Relaxed crystal structures

Gd2ZnSi3 (P63/mmc), relaxed in r2SCAN:
{"group": "P6_3/mmc", "cell": {"a": 4.085, "c": 16.126}, "sites": [["Gd", "4e", 0, 0, 0.1212], ["Zn", "2c", "1/3", "2/3", 0.25], ["Si", "2d", "1/3", "2/3", 0.75], ["Si", "4f", "1/3", "2/3", 0.0023]]}

GdPd2Si (Pnma), relaxed in r2SCAN:
{"group": "Pnma", "cell": {"a": 7.429, "b": 6.905, "c": 5.554}, "sites": [["Gd", "4c", 0.0313, 0.25, 0.1439], ["Pd", "8d", 0.175, 0.0519, 0.594], ["Si", "4c", 0.3767, 0.25, 0.8539]]}

GdAu2Si2 (I4/mmm), relaxed in r2SCAN:
{"group": "I4/mmm", "cell": {"a": 4.264, "c": 10.2}, "sites": [["Gd", "2a", 0, 0, 0], ["Au", "4d", 0, 0.5, 0.25], ["Si", "4e", 0, 0, 0.3872]]}

GdRh2Si (R-3m), relaxed in r2SCAN:
{"group": "R-3m", "cell": {"a": 5.534, "c": 22.642}, "sites": [["Gd", "3a", 0, 0, 0], ["Gd", "6c", 0, 0, 0.1412], ["Si", "3b", 0, 0, 0.5], ["Si", "6c", 0, 0, 0.3327], ["Rh", "18h", 0.499, 0.501, 0.0788]]}

GdRh2Si (Cmcm), relaxed in r2SCAN:
{"group": "Cmcm", "cell": {"a": 4.005, "b": 17.516, "c": 4.05}, "sites": [["Gd", "4c", 0, 0.0978, 0.25], ["Si", "4c", 0, 0.3221, 0.25], ["Rh", "4c", 0, 0.4543, 0.25], ["Rh", "4c", 0, 0.75, 0.25]]}

GdIr2Si (Cmcm), relaxed in r2SCAN:
{"group": "Cmcm", "cell": {"a": 4.064, "b": 17.386, "c": 4.077}, "sites": [["Gd", "4c", 0, 0.0996, 0.25], ["Si", "4c", 0, 0.3231, 0.25], ["Ir", "4c", 0, 0.4575, 0.25], ["Ir", "4c", 0, 0.7501, 0.25]]}

GdPd2Si2 (I4/mmm), relaxed in r2SCAN:
{"group": "I4/mmm", "cell": {"a": 4.159, "c": 9.924}, "sites": [["Gd", "2a", 0, 0, 0], ["Pd", "4d", 0, 0.5, 0.25], ["Si", "4e", 0, 0, 0.3822]]}

Gd3Pd6Si4 (Cmmm), relaxed in r2SCAN:
{"group": "Cmmm", "cell": {"a": 4.124, "b": 28.156, "c": 4.057}, "sites": [["Gd", "2a", 0, 0, 0], ["Gd", "4j", 0, 0.3165, 0.5], ["Pd", "4i", 0, 0.4098, 0], ["Pd", "4j", 0, 0.0901, 0.5], ["Pd", "4i", 0, 0.2207, 0], ["Si", "4j", 0, 0.4584, 0.5], ["Si", "4i", 0, 0.1373, 0]]}

GdNi2Si (Cmcm), relaxed in r2SCAN:
{"group": "Cmcm", "cell": {"a": 3.889, "b": 16.754, "c": 3.895}, "sites": [["Gd", "4c", 0, 0.1014, 0.25], ["Si", "4c", 0, 0.3223, 0.25], ["Ni", "4c", 0, 0.4603, 0.25], ["Ni", "4c", 0, 0.7508, 0.25]]}

GdRhSi (Pnma), relaxed in r2SCAN:
{"group": "Pnma", "cell": {"a": 7.05, "b": 4.306, "c": 7.194}, "sites": [["Gd", "4c", -0.0092, 0.25, 0.6829], ["Rh", "4c", 0.1466, 0.25, 0.0707], ["Si", "4c", 0.3019, 0.25, 0.3939]]}
